Relaxed structures: R-3m PdCoO2(0001) on P6/mmm LaCu2(0001)

7 cells of PdCoO2(0001) on 3 of LaCu2(0001), with [5-4-10] along [1-100]; the film is strained by −0.5% and −0.5% in the plane and +0.4% along its normal. The learned potential PET-MAD placed the film on the substrate, for up to three pairs of terminations. DFT then relaxed up to 6 Å on each side of the interface, with the rest of the substrate held and the rest of the film rigid, and the same atoms of each slab alone.

The strained slab of R-3m PdCoO2(0001) alone (14 Co, 28 O and 14 Pd atoms), relaxed in r2SCAN+rVV10:
56
Lattice="0 7.4189 0 -6.425 -3.7095 0 0 0 23.04" pbc="T T F"
O -5.417 -1.927 6.589
O -0.828 -0.338 6.589
O -3.581 0.193 6.59
O -6.335 0.722 6.589
O -1.746 2.312 6.589
O -4.499 2.842 6.589
O -2.663 4.962 6.589
Co -2.357 -0.868 7.474
Co -5.111 -0.338 7.474
Co -0.522 1.252 7.474
Co -3.275 1.782 7.474
Co -6.029 2.312 7.474
Co -1.44 3.902 7.473
Co -4.193 4.432 7.474
O -3.887 -1.397 8.466
O -2.051 0.722 8.466
O -4.805 1.252 8.466
O -0.216 2.842 8.466
O -2.969 3.372 8.466
O -5.723 3.902 8.466
O -1.134 5.492 8.466
Pd -3.888 -1.398 10.444
Pd -2.052 0.722 10.444
Pd -4.806 1.252 10.444
Pd -0.217 2.841 10.444
Pd -2.97 3.371 10.444
Pd -5.724 3.901 10.444
Pd -1.134 5.491 10.444
O -3.889 -1.399 12.446
O -2.054 0.721 12.446
O -4.807 1.25 12.446
O -0.218 2.84 12.446
O -2.971 3.37 12.446
O -5.725 3.9 12.446
O -1.136 5.49 12.446
Co -5.42 -1.93 13.407
Co -0.831 -0.34 13.407
Co -3.584 0.19 13.407
Co -6.338 0.72 13.407
Co -1.749 2.31 13.407
Co -4.502 2.84 13.407
Co -2.666 4.959 13.407
O -2.36 -0.87 14.351
O -5.113 -0.34 14.351
O -0.524 1.25 14.351
O -3.278 1.78 14.351
O -6.031 2.31 14.351
O -1.442 3.9 14.351
O -4.195 4.43 14.351
Pd -2.348 -0.859 16.419
Pd -5.102 -0.329 16.419
Pd -0.512 1.261 16.419
Pd -3.266 1.791 16.419
Pd -6.019 2.321 16.419
Pd -1.43 3.911 16.419
Pd -4.184 4.441 16.419

The interface (14 Co, 18 Cu, 9 La, 28 O and 14 Pd atoms), relaxed in r2SCAN+rVV10:
83
Lattice="0 7.4189 0 -6.425 -3.7095 0 0 0 34.56" pbc="T T F"
La -4.281 -0.006 6.781
La -6.423 3.703 6.781
La -2.14 3.703 6.781
Cu -6.423 -1.24 8.417
Cu -6.421 1.233 8.415
Cu -2.138 1.233 8.415
Cu -4.281 2.469 8.417
Cu -4.279 4.942 8.415
Cu -2.139 6.179 8.417
La -4.29 -0.006 10.373
La -2.148 3.703 10.373
La -0.007 7.413 10.373
Cu -4.293 -2.473 12.267
Cu -2.15 1.225 12.266
Cu -4.288 2.478 12.264
Cu -0.016 2.468 12.265
Cu 0 4.943 12.266
Cu -2.144 6.174 12.268
La -4.292 0 14.17
La -0.005 0 14.247
La -2.149 3.706 14.186
Cu -6.131 -1.237 15.979
Cu -2.298 -0.974 15.975
Cu -1.971 1.476 15.969
Cu -4.442 2.209 15.977
Cu -4.173 4.672 15.97
Cu -0.306 4.981 15.97
Pd -0.01 -0.001 17.216
Pd -4.617 -1.546 18.007
Pd -2.799 0.492 18.002
Pd -5.468 1.048 18.005
Pd -0.989 2.644 18.008
Pd -3.658 3.232 18.007
Pd -1.815 5.252 18.008
O -4.604 -1.59 20.09
O -0.014 -0.001 20.067
O -2.768 0.528 20.089
O -5.521 1.059 20.09
O -0.935 2.648 20.09
O -3.685 3.181 20.09
O -1.848 5.296 20.089
Co -6.138 -2.134 21.034
Co -1.531 -0.528 21.034
Co -2.464 2.117 21.049
Co -5.225 2.658 21.034
Co -0.625 4.237 21.049
Co -3.38 4.769 21.049
Co -4.297 -0.001 21.054
O -3.072 -1.061 22.013
O -5.829 -0.533 22.013
O -1.237 1.055 22.009
O -3.993 1.591 22.013
O -2.156 3.708 22.014
O -4.913 4.239 22.009
O -0.318 5.831 22.009
Pd -3.074 -1.06 24.004
Pd -5.828 -0.529 24.004
Pd -1.239 1.06 24.004
Pd -3.992 1.59 24.004
Pd -2.156 3.71 24.004
Pd -4.91 4.24 24.004
Pd -0.321 5.83 24.004
O -3.074 -1.056 25.967
O -5.827 -0.526 25.967
O -1.238 1.064 25.967
O -3.992 1.594 25.967
O -2.156 3.713 25.967
O -4.91 4.243 25.967
O -0.32 5.833 25.967
Co -4.605 -1.585 26.959
Co -0.015 0.004 26.959
Co -2.769 0.534 26.959
Co -5.522 1.064 26.959
Co -0.933 2.654 26.959
Co -3.687 3.184 26.959
Co -1.851 5.304 26.959
O -6.134 -2.115 27.829
O -1.545 -0.525 27.829
O -4.298 0.004 27.829
O -2.463 2.124 27.829
O -5.216 2.654 27.829
O -0.627 4.244 27.829
O -3.381 4.774 27.829

The strained slab of R-3m PdCoO2(0001) alone (14 Co, 28 O and 14 Pd atoms), relaxed in r2SCAN+rVV10:
56
Lattice="0 7.4189 0 -6.425 -3.7095 0 0 0 23.04" pbc="T T F"
Pd -4.605 -1.588 6.605
Pd -0.016 0.002 6.605
Pd -2.769 0.532 6.605
Pd -5.523 1.062 6.605
Pd -0.934 2.652 6.605
Pd -3.687 3.181 6.605
Pd -1.852 5.301 6.605
O -4.607 -1.594 8.659
O -0.019 -0.005 8.659
O -2.772 0.525 8.659
O -5.526 1.055 8.659
O -0.936 2.646 8.659
O -3.689 3.175 8.659
O -1.854 5.294 8.659
Co -6.138 -2.125 9.621
Co -1.549 -0.535 9.621
Co -4.302 -0.005 9.622
Co -2.466 2.114 9.621
Co -5.22 2.645 9.621
Co -0.63 4.235 9.622
Co -3.384 4.764 9.621
O -3.078 -1.065 10.591
O -5.831 -0.535 10.59
O -1.242 1.055 10.591
O -3.996 1.585 10.591
O -2.16 3.705 10.59
O -4.914 4.234 10.591
O -0.324 5.825 10.59
Pd -3.078 -1.063 12.592
Pd -5.831 -0.533 12.592
Pd -1.242 1.057 12.592
Pd -3.996 1.587 12.592
Pd -2.16 3.707 12.592
Pd -4.914 4.237 12.592
Pd -0.324 5.826 12.592
O -3.078 -1.059 14.555
O -5.831 -0.529 14.555
O -1.242 1.06 14.555
O -3.995 1.59 14.555
O -2.16 3.71 14.555
O -4.913 4.24 14.555
O -0.324 5.83 14.555
Co -4.608 -1.589 15.547
Co -0.019 0.001 15.547
Co -2.772 0.531 15.547
Co -5.526 1.061 15.547
Co -0.937 2.651 15.547
Co -3.69 3.181 15.547
Co -1.855 5.3 15.547
O -6.138 -2.119 16.417
O -1.548 -0.529 16.417
O -4.302 0.001 16.417
O -2.466 2.121 16.417
O -5.22 2.651 16.417
O -0.63 4.241 16.417
O -3.384 4.771 16.417

The interface (14 Co, 18 Cu, 9 La, 28 O and 14 Pd atoms), relaxed in r2SCAN+rVV10:
83
Lattice="0 7.4189 0 -6.425 -3.7095 0 0 0 34.56" pbc="T T F"
Cu -4.278 -2.464 6.514
Cu -6.42 -1.229 6.512
Cu -2.137 -1.229 6.512
Cu -6.42 1.245 6.514
Cu -2.136 1.245 6.514
Cu -4.278 2.481 6.512
La -6.419 -3.705 8.271
La -4.277 0.005 8.271
La -2.136 3.714 8.271
Cu -4.282 -2.47 10.193
Cu -2.143 -1.233 10.196
Cu -6.424 1.24 10.193
Cu -2.141 1.24 10.193
Cu -4.284 2.476 10.196
Cu -0.001 2.476 10.196
La -4.288 0.003 12.103
La -0.004 0.004 12.097
La -2.145 3.713 12.099
Cu -4.298 -2.472 13.971
Cu -2.136 1.235 13.971
Cu -4.278 2.483 13.972
Cu -0.018 2.488 13.973
Cu -0.002 4.964 13.972
Cu -2.151 6.176 13.967
La -4.285 -0.003 15.937
La -0.006 0.012 16.026
La -2.152 3.722 16.037
Pd -6.162 -2.007 18.108
Pd -1.609 -0.537 18.111
Pd -2.458 2.092 18.122
Pd -5.156 2.673 18.121
Pd -0.581 4.331 18.116
Pd -3.457 4.837 18.113
Pd -4.311 0.048 18.352
O -6.147 -2.072 20.333
O -1.563 -0.49 20.334
O -2.481 2.162 20.336
O -5.225 2.69 20.337
O -0.637 4.279 20.334
O -3.392 4.816 20.333
O -4.312 0.042 20.423
Co -3.081 -1.024 21.322
Co -5.851 -0.49 21.322
Co -1.252 1.1 21.296
Co -4.003 1.642 21.324
Co -2.17 3.752 21.291
Co -4.925 4.284 21.296
Co -0.332 5.873 21.297
O -4.621 -1.556 22.281
O -0.028 0.043 22.267
O -2.772 0.574 22.282
O -5.542 1.109 22.282
O -0.957 2.689 22.27
O -3.697 3.233 22.27
O -1.856 5.335 22.27
Pd -4.618 -1.545 24.267
Pd -0.029 0.045 24.267
Pd -2.782 0.575 24.267
Pd -5.536 1.104 24.267
Pd -0.946 2.694 24.267
Pd -3.7 3.224 24.267
Pd -1.864 5.344 24.267
O -4.617 -1.542 26.229
O -0.028 0.048 26.229
O -2.782 0.578 26.229
O -5.535 1.108 26.229
O -0.946 2.698 26.229
O -3.7 3.228 26.229
O -1.864 5.347 26.229
Co -6.148 -2.071 27.221
Co -1.559 -0.481 27.221
Co -4.312 0.049 27.221
Co -2.477 2.169 27.221
Co -5.23 2.698 27.221
Co -0.641 4.288 27.221
Co -3.395 4.818 27.221
O -3.088 -1.011 28.092
O -5.842 -0.481 28.092
O -1.253 1.109 28.092
O -4.006 1.639 28.092
O -2.17 3.758 28.092
O -4.924 4.288 28.092
O -0.335 5.878 28.092
